Relaxed structures from a DFT study of the aqueous cleavage of the Si-N bond of Si(NH2)2-NH in the ring Si(NH2)2NH(SiH2NH) (a cluster model of silicon nitride) by acid hydrolysis with H3O⁺; 3 further explicit waters

They can include metastable forms and fragments. Learned potentials proposed many of the starting structures.

The reactants' complex (17 H, 4 N, 4 O and 2 Si atoms, charge +1, singlet), relaxed in B3LYP-D4 in a continuum of water:
27
pbc="F F F"
N 0.854 -1.668 -1.077
Si 0.918 0.03 -1.266
N 2.283 0.59 -0.468
N 0.567 0.829 -2.746
Si -0.973 1.472 -2.327
N -0.729 0.681 -0.704
O -2.463 -1.362 0.298
O 0.633 0.134 3.025
O -0.107 -2.088 1.571
O -0.341 2.25 1.595
H 1.727 -2.181 -1.203
H 0.096 -2.173 -1.54
H 2.689 0.117 0.336
H 2.627 1.54 -0.58
H 1.113 0.902 -3.6
H -1.073 2.938 -2.191
H -2.152 0.907 -3.011
H -0.65 1.333 0.119
H -3.136 -1.009 0.9
H -1.431 -0.041 -0.417
H -1.751 -1.71 0.883
H 0.412 -0.691 2.528
H 1.601 0.151 3.066
H 0.34 -2.043 0.687
H 0.088 -2.968 1.927
H 0.008 1.515 2.162
H -1.151 2.548 2.035

The products' complex (17 H, 4 N, 4 O and 2 Si atoms, charge +1, singlet), relaxed in B3LYP-D4 in a continuum of water:
27
pbc="F F F"
N -0.042 1.73 1.121
Si 0.879 0.009 0.693
N 1.926 -1.589 0.284
N -0.481 -0.927 1.205
Si -2.188 -0.667 1.245
N -2.81 -0.345 -0.352
O 2.109 0.398 1.744
O 1.027 0.473 -0.894
O -1.274 1.439 -1.924
O 3.042 -0.082 -2.694
H 0.601 2.511 0.955
H -0.338 1.803 2.101
H 2.841 -1.337 -0.103
H 2.112 -2.177 1.102
H -0.263 -1.909 1.383
H -2.757 -1.884 1.874
H -2.558 0.531 2.035
H -2.798 -1.138 -0.998
H 2.061 1.204 2.276
H -3.749 0.062 -0.375
H 2.305 0.104 -2.066
H -0.867 1.943 0.551
H 0.243 0.9 -1.331
H -1.393 1.195 -2.854
H -1.873 0.828 -1.411
H 1.47 -2.182 -0.417
H 2.774 -0.893 -3.151

An intermediate (17 H, 4 N, 4 O and 2 Si atoms, charge +1, singlet), relaxed in B3LYP-D4 in a continuum of water:
27
pbc="F F F"
N -1.29 -0.215 -1.748
Si -0.386 0.645 -0.192
N -1.536 -0.126 0.86
N -0.434 2.187 -0.994
Si 0.334 3.094 0.26
N 0.577 1.579 1.071
O 0.673 -2.905 -0.856
O -0.959 -2.876 1.262
O 0.961 -0.43 -0.611
O 3.013 0.421 0.705
H -2.227 0.175 -1.895
H -0.771 -0.058 -2.618
H -1.635 0.279 1.79
H -2.462 -0.361 0.502
H -0.77 2.437 -1.919
H -0.523 4.069 0.984
H 1.568 3.812 -0.155
H 0.413 1.458 2.07
H 0.048 -3.05 -0.09
H 0.846 -1.461 -0.776
H -1.407 -1.23 -1.658
H -1.121 -1.895 1.209
H -0.478 -3.012 2.092
H 1.842 -0.253 -0.135
H 0.19 -3.177 -1.653
H 2.258 1.004 1.021
H 3.277 -0.109 1.473

An intermediate (17 H, 4 N, 4 O and 2 Si atoms, charge +1, singlet), relaxed in B3LYP-D4 in a continuum of water:
27
pbc="F F F"
N -1.379 -0.126 -1.79
Si -0.356 0.599 -0.217
N -1.555 -0.151 0.833
N -0.422 2.203 -0.906
Si 0.365 3.021 0.392
N 0.632 1.463 1.103
O 0.461 -2.963 -0.753
O -1.131 -2.843 1.138
O 0.866 -0.491 -0.716
O 3.079 0.327 0.734
H -2.301 0.309 -1.894
H -0.873 0.049 -2.663
H -1.612 0.251 1.768
H -2.507 -0.239 0.474
H -0.78 2.517 -1.802
H -0.48 3.949 1.194
H 1.587 3.777 0.008
H 0.475 1.287 2.094
H -0.198 -3.027 0.091
H 1.279 -3.449 -0.548
H -1.533 -1.138 -1.743
H -1.277 -1.838 1.103
H -0.721 -3.023 1.999
H 1.741 -0.328 -0.291
H 0.691 -1.937 -0.797
H 3.669 0.906 0.228
H 2.279 0.895 0.961

An intermediate (17 H, 4 N, 4 O and 2 Si atoms, charge +1, singlet), relaxed in B3LYP-D4 in a continuum of water:
27
pbc="F F F"
N 0.099 -1.838 -0.815
Si -0.521 -0.063 -0.883
N -2.082 -0.72 -1.936
N -0.101 0.98 -2.205
Si 1.443 1.477 -1.604
N 1.032 0.608 -0.163
O 0.622 -2.123 1.977
O -0.493 0.246 2.909
O -1.593 0.126 0.362
O 0.714 2.436 1.918
H 0.366 -2.039 0.178
H -0.559 -2.572 -1.1
H -2.73 0.054 -2.116
H -2.629 -1.439 -1.452
H -0.605 1.189 -3.061
H 1.619 2.943 -1.446
H 2.62 0.965 -2.356
H 1.688 0.051 0.382
H -0.018 1.105 2.777
H 1.557 -2.161 2.227
H 0.947 -1.968 -1.379
H -1.826 -1.101 -2.854
H -1.061 0.356 3.687
H -1.216 0.259 1.262
H 0.28 -1.295 2.387
H 0.835 1.842 1.12
H 1.611 2.684 2.188

An intermediate (17 H, 4 N, 4 O and 2 Si atoms, charge +1, singlet), relaxed in B3LYP-D4 in a continuum of water:
27
pbc="F F F"
N -1.221 1.316 -0.201
Si -0.456 -0.001 -1.036
N -2.114 -0.605 -1.821
N 0.344 0.174 -2.573
Si 1.914 0.712 -2.165
N 1.436 0.649 -0.441
O 1.8 -1.61 1.461
O 0.647 -0.432 3.605
O -0.336 -1.427 -0.214
O -1.635 0.588 2.504
H -2.151 1.604 -0.507
H -1.512 0.805 1.54
H -2.517 0.064 -2.487
H -2.835 -0.789 -1.115
H -0.057 -0.019 -3.487
H 2.273 2.089 -2.566
H 3.031 -0.212 -2.455
H 1.923 -0.041 0.146
H -0.179 -0.039 3.218
H 1.445 -1.221 2.304
H -0.671 2.154 -0.017
H -1.983 -1.485 -2.331
H 1.144 0.32 3.961
H 0.43 -1.563 0.395
H 2.144 -2.486 1.69
H 1.47 1.537 0.069
H -2.334 -0.082 2.524

An intermediate (17 H, 4 N, 4 O and 2 Si atoms, charge +1, singlet), relaxed in B3LYP-D4 in a continuum of water:
27
pbc="F F F"
N -1.961 -0.117 -1.293
Si -0.492 0.289 -0.51
N 0.947 0.765 -1.38
N -0.431 0.477 1.228
Si -0.883 2.094 1.498
N -1.086 2.285 -0.275
O -1.642 -3.23 0.425
O 2.343 -1.856 0.662
O 3.045 0.755 0.462
O 0.057 -1.467 -0.481
H -2.577 0.589 -1.684
H -2.064 -1.006 -1.776
H 1.307 0.064 -2.03
H 0.921 1.659 -1.868
H -0.157 -0.247 1.886
H -2.159 2.332 2.21
H 0.156 3.014 2.01
H -2.038 2.489 -0.594
H 2.244 -2.116 1.591
H -2.52 -2.837 0.555
H -1.787 -3.96 -0.198
H 3.874 0.927 -0.01
H 2.72 -0.936 0.681
H 2.323 0.86 -0.224
H -0.48 2.98 -0.721
H 0.949 -1.656 -0.017
H -0.609 -2.15 -0.146
